Relaxed point defects in CuGaO2 (Pna21)

Each is one defect in a periodic cell, named by the atoms that it adds and removes. Nearby atoms may have rearranged, and its site needn't be the most stable one. Unless it was free, the lattice is the bulk crystal's, which may come from another functional.

One Cu vacancy (Cu15Ga16O32, net moment 1 μB), relaxed in r2SCAN:
63
Lattice="5.5004 6.618 -5.2365 -5.5004 -6.618 -5.2365 11.0007 26.4718 0" pbc="T T T"
Cu 5.768 14.043 -10.274
O 4.957 12.163 -10.031
O 10.36 25.372 -9.733
Cu 5.373 12.605 -8.124
Cu 2.51 4.03 -7.932
Ga 2.315 7.363 -7.902
Ga 7.839 20.705 -7.839
Ga 5.084 15.701 -7.717
Ga 10.592 22.328 -7.687
Cu 10.722 25.668 -7.747
Cu 8.173 17.345 -7.598
O 0.553 1.082 -7.441
O 3.33 8.867 -7.437
O 0.327 4.043 -7.258
O 5.822 10.623 -7.304
O 6.088 14.201 -7.203
O 8.81 22.16 -7.183
O 3.087 5.881 -7.117
O 8.579 19.184 -7.072
O 5.794 17.206 -6.919
O 11.29 23.866 -6.943
Cu 0.134 0.588 -5.573
Ga 5.888 10.71 -5.457
Ga 0.404 4.067 -5.413
Cu 3.059 9.318 -5.433
Cu 8.53 15.902 -5.387
Ga -2.342 -0.775 -5.298
Ga 3.23 5.848 -5.268
Ga 3.141 12.393 -5.229
Ga 8.661 19.028 -5.229
Ga 5.918 17.373 -5.066
Ga 11.408 24.002 -5.093
Cu 13.804 29.009 -4.979
O 4.954 12.213 -4.853
Cu 5.634 14.036 -4.937
Cu 8.232 22.406 -4.899
O -3.367 -2.26 -4.821
O 2.148 4.362 -4.806
O -0.353 2.549 -4.666
O 5.023 9.329 -4.64
O 7.702 17.577 -4.558
O 10.4 25.508 -4.635
O 2.448 7.359 -4.53
O 2.182 10.948 -4.544
O 7.927 13.966 -4.516
O 8.15 20.579 -4.411
O 13.528 27.174 -4.449
O 5.292 15.82 -4.293
O 10.755 22.464 -4.319
Ga -0.401 2.448 -2.807
Cu 2.473 3.929 -2.804
Ga 5.075 9.164 -2.837
Cu 5.322 12.544 -2.814
Ga 2.319 7.399 -2.682
Ga 7.858 20.71 -2.607
Cu 8.171 17.309 -2.37
O 0.541 0.976 -2.273
Cu 10.989 25.626 -2.266
O 3.334 8.884 -2.172
O 3.049 5.88 -1.914
O 6.091 14.204 -1.932
O 8.819 22.151 -1.918
O 8.445 19.148 -1.825

One interstitial H atom (Cu8Ga8HO16, net moment 0.9 μB), relaxed in r2SCAN with the lattice free:
33
Lattice="-5.3855 -0.1758 -5.2739 5.478 0.1885 -5.3739 5.2363 -6.3949 -0.0438" pbc="T T T"
O 2.302 -2.21 -10.236
Cu 2.339 -2.053 -8.184
Ga 2.157 -5.614 -8.032
Ga 4.839 -3.855 -8.025
O 3.026 -4.001 -7.695
Cu 0.056 -0.738 -7.685
O 5.888 -5.304 -7.521
O 5.636 -2.422 -7.186
O -2.3 -0.691 -7.176
O 3.126 -0.517 -7.197
O 0.205 -2.558 -7.087
H 4.07 -5.283 -5.901
Cu 8.456 -4.031 -5.478
Cu 3.168 -4.084 -5.437
Ga 5.896 -2.217 -5.352
Ga 3.111 -0.732 -5.359
Cu 5.514 -5.524 -5.317
Ga 0.426 -2.436 -5.258
Ga -2.26 -0.81 -5.308
Cu -0.161 -5.741 -5.033
O 2.245 -2.333 -4.876
O 4.866 -0.782 -4.782
O 2.107 -5.77 -4.552
O 7.476 -5.665 -4.632
O -0.521 -0.977 -4.64
O -0.371 -3.9 -4.489
O 5.167 -3.643 -4.457
Ga 2.174 -5.609 -2.715
Ga 4.848 -3.83 -2.656
Cu 2.269 -2.129 -2.718
Cu -0.025 -0.77 -2.406
O 5.792 -5.34 -2.161
O 3.065 -4.052 -2.204

N in place of one O atom (Cu16Ga16NO31, charge -1), loosely relaxed in r2SCAN:
64
Lattice="-5.5004 -6.618 5.2365 5.5004 -6.618 5.2365 -5.5004 6.618 5.2365" pbc="T T T"
Cu -2.926 -2.531 2.933
Cu 0.024 -0.784 2.851
O -2.193 2.362 3.305
O 0.278 -2.642 3.387
O -2.556 -0.703 3.586
Cu -5.2 -5.952 5.124
Cu -2.559 -3.913 5.096
Ga -5.065 -2.539 5.18
Ga 0.385 -2.413 5.23
Ga -5.07 4.164 5.232
Ga -2.349 -0.816 5.427
Cu 0.12 -5.822 5.515
Cu 2.939 -4.099 5.509
Cu -5.421 0.779 5.518
Cu -2.45 2.517 5.49
O -3.004 -5.851 5.826
O -5.853 -4.035 5.924
O -6.045 5.594 5.929
O -0.29 -3.962 6
O -3.358 -2.306 5.961
O -0.575 -0.987 5.986
O -5.759 2.628 6.005
O 2.477 -5.924 6.174
O -3.036 0.719 6.19
Cu -2.89 -9.298 7.641
Cu -0.241 -7.195 7.656
Ga -3.198 -5.822 7.697
Cu -5.757 -0.6 7.685
Ga -5.923 -4.146 7.808
Ga -5.895 2.439 7.849
Ga -0.399 -4.138 7.851
Ga 2.338 -5.771 8.031
Ga -3.143 0.834 8.043
Cu -3.168 -2.534 8.149
Cu -0.082 -0.742 8.167
N -4.931 -5.613 8.344
O -2.167 -4.356 8.317
O -7.68 2.235 8.324
O -2.328 -7.346 8.419
O -7.923 -0.742 8.444
O -5.265 -2.527 8.536
O 0.331 -9.152 8.56
O 0.56 -5.578 8.566
O 0.298 -2.602 8.622
O -4.923 1.011 8.58
O -2.145 2.335 8.563
O -2.444 -0.705 8.792
Cu -5.251 -6.049 10.171
Cu -2.61 -3.907 10.241
Ga -2.327 -7.374 10.264
Ga -7.804 -0.766 10.292
Ga -5.034 -2.563 10.391
Ga -2.32 -0.841 10.647
O -3.318 -8.829 10.906
O -0.588 -7.67 10.915
O -8.785 -2.227 10.93
O -6.052 -1.065 10.903
O -3.039 -5.861 11.075
O -5.802 -4.062 11.182
O -3.334 -2.32 11.207
Cu -2.95 -9.309 12.853
Ga -3.164 -5.837 12.913
Ga -5.927 -4.044 13.037
O -4.904 -5.531 13.545

N in place of one O atom (Cu16Ga16NO31, charge +1), loosely relaxed in r2SCAN:
64
Lattice="-5.5004 -6.618 5.2365 5.5004 -6.618 5.2365 -5.5004 6.618 5.2365" pbc="T T T"
Cu -0.049 -0.777 2.757
Cu -2.918 -2.56 2.905
O -2.243 2.334 3.302
O 0.216 -2.615 3.383
O -2.531 -0.733 3.551
Cu -2.605 -3.947 5.076
Ga -5.1 -2.526 5.166
Ga 0.354 -2.476 5.23
Ga -5.061 4.148 5.22
Cu -4.966 -5.62 5.284
Ga -2.363 -0.835 5.4
Cu -2.493 2.501 5.438
Cu 0.153 -5.855 5.483
Cu 2.859 -4.122 5.49
Cu -5.456 0.778 5.488
O -2.977 -5.906 5.84
O -5.953 -3.988 5.939
O -3.384 -2.322 5.941
O -0.57 -0.993 5.916
O -5.974 5.628 5.891
O -0.32 -4.017 6.004
O -5.736 2.616 6.004
O 2.482 -5.944 6.149
O -3.019 0.716 6.163
Cu -2.869 -9.3 7.599
Cu -0.278 -7.228 7.656
Ga -3.173 -5.842 7.718
Cu -5.754 -0.592 7.668
Ga -5.982 -4.166 7.819
Ga -5.911 2.445 7.844
Ga -0.416 -4.16 7.861
Ga 2.309 -5.815 8.01
Ga -3.138 0.848 8.017
Cu -3.483 -2.106 8.123
Cu -0.107 -0.795 8.072
N -4.957 -5.648 8.292
O -2.165 -4.402 8.349
O -7.7 2.209 8.314
O -2.372 -7.406 8.425
O -7.909 -0.769 8.423
O 0.329 -9.186 8.549
O 0.533 -5.634 8.547
O -2.151 2.354 8.536
O -5.342 -2.577 8.578
O 0.323 -2.629 8.605
O -4.922 1.009 8.566
O -2.32 -0.652 8.769
Cu -5.21 -6.054 10.133
Cu -2.613 -3.765 10.075
Ga -2.371 -7.406 10.278
Ga -7.77 -0.806 10.266
Ga -5.032 -2.598 10.438
Ga -2.26 -0.842 10.636
O -3.342 -8.886 10.904
O -0.618 -7.66 10.917
O -8.762 -2.258 10.909
O -6.034 -1.088 10.926
O -3.155 -5.914 11.056
O -5.785 -4.124 11.189
O -3.29 -2.335 11.198
Cu -3.02 -9.314 12.877
Ga -3.185 -5.865 12.9
Ga -5.903 -4.112 13.055
O -4.917 -5.611 13.608

N in place of one O atom (Cu16Ga16NO31, atomic moments summing to 1 μB), loosely relaxed in r2SCAN:
64
Lattice="-5.5004 -6.618 5.2365 5.5004 -6.618 5.2365 -5.5004 6.618 5.2365" pbc="T T T"
Cu -0.057 -0.774 2.756
Cu -2.907 -2.562 2.93
O -2.231 2.317 3.307
O 0.21 -2.612 3.381
O -2.533 -0.731 3.557
Cu -2.622 -3.941 5.09
Cu -4.94 -5.594 5.248
Ga -5.1 -2.536 5.156
Ga 0.352 -2.474 5.227
Ga -5.057 4.152 5.22
Ga -2.368 -0.84 5.405
Cu 0.131 -5.846 5.51
Cu 2.832 -4.128 5.513
Cu -5.469 0.779 5.514
Cu -2.49 2.497 5.467
O -2.978 -5.915 5.838
O -5.955 -3.993 5.934
O -0.571 -0.986 5.905
O -5.973 5.626 5.904
O -0.356 -3.999 6
O -3.397 -2.312 5.958
O -5.756 2.628 6
O 2.482 -5.957 6.155
O -3.019 0.707 6.171
Cu -2.862 -9.316 7.603
Cu -0.264 -7.226 7.665
Ga -3.172 -5.844 7.712
Cu -5.749 -0.581 7.682
Ga -5.986 -4.17 7.81
Ga -5.91 2.443 7.841
Ga -0.416 -4.172 7.854
Ga 2.304 -5.813 8.012
Ga -3.134 0.855 8.023
Cu -3.502 -2.081 8.13
Cu -0.072 -0.799 8.095
N -4.953 -5.644 8.289
O -2.164 -4.408 8.346
O -7.697 2.204 8.307
O -2.381 -7.402 8.421
O -7.903 -0.764 8.42
O 0.326 -9.194 8.539
O -2.133 2.342 8.547
O 0.54 -5.622 8.562
O -5.349 -2.583 8.568
O 0.307 -2.637 8.608
O -4.911 1.028 8.575
O -2.318 -0.65 8.775
Cu -5.212 -6.053 10.125
Cu -2.605 -3.753 10.062
Ga -2.364 -7.414 10.269
Ga -7.766 -0.809 10.262
Ga -5.02 -2.59 10.425
Ga -2.256 -0.846 10.641
O -3.352 -8.878 10.9
O -0.617 -7.671 10.909
O -8.767 -2.25 10.904
O -6.034 -1.097 10.918
O -3.153 -5.922 11.044
O -5.763 -4.127 11.169
O -3.283 -2.339 11.197
Cu -3.015 -9.333 12.882
Ga -3.175 -5.868 12.886
Ga -5.908 -4.112 13.031
O -4.91 -5.606 13.572
